Relaxed structures: BiTeCl on WSeS

In the stack, the two sheets are strained by up to about 3% to share a cell.

The stack (Bi4Cl4S7Se7Te4W7), relaxed in r2SCAN+rVV10:
33
Lattice="8.5311 0 0 -4.2655 7.3881 0 0 0 23.9317" pbc="T T F"
Se 3.655 0.702 6.996
Se 0.611 1.761 6.992
Se 6.095 2.816 6.995
Se 3.046 3.87 6.996
Se -0.001 4.926 6.999
Se -3.044 5.978 6.994
Se 2.435 7.036 6.991
W 5.484 1.058 8.699
W 2.439 2.11 8.702
W -0.608 3.166 8.703
W 4.874 4.221 8.703
W 1.828 5.278 8.703
W -1.219 6.332 8.706
W -4.265 7.387 8.693
S 3.658 0.705 10.242
S 0.611 1.75 10.228
S 6.097 2.815 10.238
S 3.045 3.87 10.242
S 0.001 4.926 10.245
S -3.055 5.981 10.235
S 2.44 7.044 10.225
Cl 4.571 2.631 13.547
Cl 0.305 2.645 13.56
Cl -1.813 6.329 13.552
Cl 2.443 6.313 13.566
Bi 0.311 0.169 15.166
Bi 4.572 0.17 15.161
Bi -1.821 3.864 15.161
Bi 2.443 3.866 15.16
Te 2.443 1.399 16.92
Te 6.709 1.402 16.919
Te 0.309 5.096 16.92
Te 4.575 5.096 16.92
